Relaxed structures from a DFT study of the etch step (*Si)SiCl3 + *Ge-Cl → *Si-*Ge + SiCl4(g), where the two that stay were already bonded before the step (SiCl4 leaving, with a neighbour's Cl; once the site has reacted with 2 HCl) on Si0.5Ge0.5(100)-(2×1), with one Cl on each dimer atom

They can include metastable forms and reference structures, such as a clean host or a free molecule. Learned potentials proposed many of the starting structures, and made any amorphous part.

A slab (Cl6Ge28H18Si27), relaxed in r2SCAN+rVV10 with the first 32 atoms held:
79
Lattice="11.0667 0 0 0 11.0667 0 0 0 27.5" pbc="T T F"
H 3.596 0.844 6.008
H 9.13 0.837 6.005
H 4.705 1.918 6.013
H 10.255 1.961 6.027
H 0.814 3.578 6.035
H 6.37 3.603 6.013
H 1.926 4.693 6.019
H 7.489 4.716 6.039
H 9.122 6.337 6.039
H 3.593 6.367 6
H 4.722 7.495 6.027
H 10.248 7.492 6.04
H 0.82 9.111 6.042
H 6.348 9.117 6.04
H 1.931 10.231 6.012
H 7.464 10.232 6.009
Ge 2.767 0 6.954
Ge 8.3 0 6.954
Si 0 2.767 6.954
Ge 5.533 2.767 6.954
Ge 2.767 5.533 6.954
Si 8.3 5.533 6.954
Si 0 8.3 6.954
Si 5.533 8.3 6.954
Si 1.383 1.383 8.337
Ge 6.917 1.383 8.337
Si 4.15 4.15 8.337
Ge 9.683 4.15 8.337
Si 1.383 6.917 8.337
Si 6.917 6.917 8.337
Ge 4.15 9.683 8.337
Ge 9.683 9.683 8.337
Si 2.734 2.796 9.663
Si 0.041 5.515 9.698
Ge 5.534 5.535 9.715
Ge 2.747 8.278 9.742
Si 8.27 8.289 9.679
Si 5.546 11.061 9.715
Ge 11.065 0.043 9.753
Ge 8.328 2.749 9.783
Ge 4.124 1.402 11.015
Ge 9.634 6.866 11.01
Si 1.361 4.104 11.094
Si 6.938 4.177 11.067
Si 1.388 9.706 11.066
Ge 6.92 9.664 11.129
Si 9.716 1.399 11.209
Ge 4.171 6.928 11.208
Ge 5.545 2.822 12.401
Si 8.243 5.536 12.437
Ge 11.017 8.324 12.384
Si 2.768 11.056 12.382
Ge 2.715 5.463 12.541
Si 0.054 2.736 12.561
Si 5.59 8.303 12.6
Ge 8.338 11.059 12.602
Ge 9.666 4.184 13.831
Si 4.139 9.747 13.793
Si 1.43 1.258 13.866
Ge 6.822 1.403 13.9
Ge 4.137 4.076 13.932
Si 6.869 6.79 13.895
Ge 1.295 6.923 13.866
Si 9.789 9.71 13.973
Ge 8.824 7.691 14.664
H 4.979 4.964 14.859
Ge 2.332 8.782 15.018
Si 5.013 0.421 15.107
Ge 3.258 2.153 15.125
Si 10.534 6.016 15.077
Si 0.595 10.518 15.147
Ge 8.075 2.995 15.221
H 7.186 3.97 16.002
Cl 9.201 1.887 16.699
Cl 2.946 8.184 17.01
Cl 5.542 10.968 17.022
Cl 10.851 5.64 17.069
Cl 2.722 2.677 17.157
Cl 0.402 10.746 17.176

A slab (Cl6Ge28H18Si27), relaxed in r2SCAN+rVV10 with the first 32 atoms held:
79
Lattice="11.0667 0 0 0 11.0667 0 0 0 27.5" pbc="T T F"
H 3.596 0.844 6.008
H 9.13 0.837 6.005
H 4.705 1.918 6.013
H 10.255 1.961 6.027
H 0.814 3.578 6.035
H 6.37 3.603 6.013
H 1.926 4.693 6.019
H 7.489 4.716 6.039
H 9.122 6.337 6.039
H 3.593 6.367 6
H 4.722 7.495 6.027
H 10.248 7.492 6.04
H 0.82 9.111 6.042
H 6.348 9.117 6.04
H 1.931 10.231 6.012
H 7.464 10.232 6.009
Ge 2.767 0 6.954
Ge 8.3 0 6.954
Si 0 2.767 6.954
Ge 5.533 2.767 6.954
Ge 2.767 5.533 6.954
Si 8.3 5.533 6.954
Si 0 8.3 6.954
Si 5.533 8.3 6.954
Si 1.383 1.383 8.337
Ge 6.917 1.383 8.337
Si 4.15 4.15 8.337
Ge 9.683 4.15 8.337
Si 1.383 6.917 8.337
Si 6.917 6.917 8.337
Ge 4.15 9.683 8.337
Ge 9.683 9.683 8.337
Si 5.533 0.002 9.708
Si 2.732 2.799 9.665
Si 0.043 5.508 9.694
Ge 5.531 5.536 9.71
Ge 2.757 8.281 9.745
Si 8.263 8.293 9.677
Ge 0.003 0.044 9.759
Ge 8.334 2.737 9.788
Ge 4.121 1.408 11.02
Si 6.925 4.166 11.049
Ge 9.663 6.9 10.998
Si 1.359 4.107 11.098
Si 1.399 9.704 11.065
Ge 6.929 9.694 11.119
Si 9.718 1.392 11.231
Ge 4.172 6.912 11.22
Ge 5.552 2.814 12.408
Si 8.264 5.498 12.392
Ge 11.033 8.341 12.375
Si 2.764 11.064 12.384
Si 0.045 2.759 12.572
Ge 2.688 5.479 12.559
Si 5.574 8.33 12.602
Ge 8.353 11.034 12.63
Si 7.386 7.237 13.656
Si 4.128 9.771 13.822
Si 1.408 1.26 13.865
Ge 6.839 1.401 13.914
Ge 4.137 4.09 13.917
Ge 9.688 4.246 13.86
Ge 1.251 6.933 13.885
Si 9.708 9.538 13.952
H 4.993 4.995 14.823
Ge 2.289 8.808 15.015
Si 5.016 0.444 15.123
Ge 3.249 2.163 15.13
Si 0.499 10.503 15.097
Ge 8.056 3.051 15.206
Si 10.47 6.111 15.153
Ge 8.724 7.87 15.491
H 7.095 4.068 15.84
Cl 9.054 2.076 16.852
Cl 11.065 5.45 17.015
Cl 2.884 8.253 17.026
Cl 5.53 10.993 17.038
Cl 0.26 10.779 17.115
Cl 2.74 2.671 17.167
